Relaxed crystal structures

As (Cmce), relaxed in r2SCAN+rVV10:
{"group": "Cmce", "cell": {"a": 3.653, "b": 11.128, "c": 4.632}, "sites": [["As", "8f", 0, 0.1073, 0.0699]]}

As (R-3m), relaxed in r2SCAN+rVV10:
{"group": "R-3m", "cell": {"a": 3.643, "c": 24.969}, "sites": [["As", "6c", 0, 0, 0.1058], ["As", "6c", 0, 0, 0.281]]}

SbAs (C2/m), relaxed in r2SCAN+rVV10:
{"group": "C2/m", "cell": {"a": 11.753, "b": 3.977, "c": 4.683, "beta": 88.19}, "sites": [["As", "4i", 0.1031, 0, 0.0321], ["Sb", "4i", 0.6198, 0, 0.414]]}

BiAs (C2/m), relaxed in r2SCAN+rVV10:
{"group": "C2/m", "cell": {"a": 12.055, "b": 4.127, "c": 4.596, "beta": 87.61}, "sites": [["As", "4i", 0.1008, 0, 0.0111], ["Bi", "4i", 0.6262, 0, 0.4121]]}

SbAs (Pbam), relaxed in r2SCAN+rVV10:
{"group": "Pbam", "cell": {"a": 11.801, "b": 4.674, "c": 3.983}, "sites": [["As", "4g", 0.1026, 0.0391, 0], ["Sb", "4h", 0.1187, 0.4224, 0.5]]}

SbAs (P2/m), relaxed in r2SCAN+rVV10:
{"group": "P2/m", "cell": {"a": 6.165, "b": 4.027, "c": 4.4, "beta": 100.75}, "sites": [["As", "2m", 0.2048, 0, 0.0622], ["Sb", "2n", 0.2588, 0.5, 0.4832]]}

SbAs (C2/m), relaxed in r2SCAN+rVV10:
{"group": "C2/m", "cell": {"a": 24.146, "b": 3.983, "c": 4.626, "beta": 100.28}, "sites": [["As", "4i", 0.0761, 0, 0.7875], ["As", "4i", 0.1782, 0, 0.9561], ["Sb", "4i", 0.5661, 0, 0.3904], ["Sb", "4i", 0.6853, 0, 0.3507]]}

SbAs (R-3m), relaxed in r2SCAN+rVV10:
{"group": "R-3m", "cell": {"a": 4.053, "c": 22.042}, "sites": [["As", "6c", 0, 0, 0.1181], ["Sb", "6c", 0, 0, 0.389]]}

SbAs (R-3m), relaxed in r2SCAN+rVV10:
{"group": "R-3m", "cell": {"a": 4.055, "c": 43.904}, "sites": [["As", "6c", 0, 0, 0.0589], ["As", "6c", 0, 0, 0.1912], ["Sb", "6c", 0, 0, 0.3058], ["Sb", "6c", 0, 0, 0.444]]}

BiAs (R-3m), relaxed in r2SCAN+rVV10:
{"group": "R-3m", "cell": {"a": 4.14, "c": 23.237}, "sites": [["As", "6c", 0, 0, 0.123], ["Bi", "6c", 0, 0, 0.3942]]}
